Relaxed surfaces of Ba2Os3Si5 (Ibam)

Miller indices refer to the conventional cell with roughly a = 10.4 Å, b = 12.3 Å, c = 6.2 Å. A slab's termination, or an adsorbate's site, needn't be the most stable one. Unless it was free, the lattice is the bulk crystal's, which may come from another functional.

A (010) slab (8 Ba, 12 Os and 20 Si atoms), relaxed in r2SCAN with the first 16 atoms held:
40
Lattice="5.921 0 0 0 10.2449 0 0 0 28.7966" pbc="T T F"
Si 2.96 3.61 12.561
Si 0 6.635 12.561
Ba 0 2.401 12.948
Ba 2.96 7.844 12.948
Os 2.96 1.056 13.033
Os 0 9.189 13.033
Si 1.48 5.122 14.057
Si 4.441 5.122 14.057
Si 1.48 0 14.74
Si 4.441 0 14.74
Ba 2.96 2.722 15.848
Os 0 4.066 15.764
Os 2.96 6.179 15.764
Ba 0 7.523 15.848
Si 0 1.513 16.235
Si 2.96 8.732 16.235
Si 1.48 0 8.725
Si 4.441 0 8.725
Ba 2.96 2.993 9.082
Ba 0 7.252 9.082
Os 0 1.381 9.756
Os 2.96 8.864 9.756
Si 0 3.794 10.161
Si 2.96 6.451 10.161
Si 1.48 0 11.282
Si 4.441 0 11.282
Os 1.48 5.122 11.416
Os 4.441 5.122 11.416
Os 1.48 0 17.38
Os 4.441 0 17.38
Si 1.48 5.122 17.514
Si 4.441 5.122 17.514
Si 2.96 1.328 18.636
Si 0 8.916 18.636
Os 2.96 3.741 19.04
Os 0 6.504 19.04
Ba 0 2.129 19.715
Ba 2.96 8.115 19.715
Si 1.48 5.122 20.072
Si 4.441 5.122 20.072
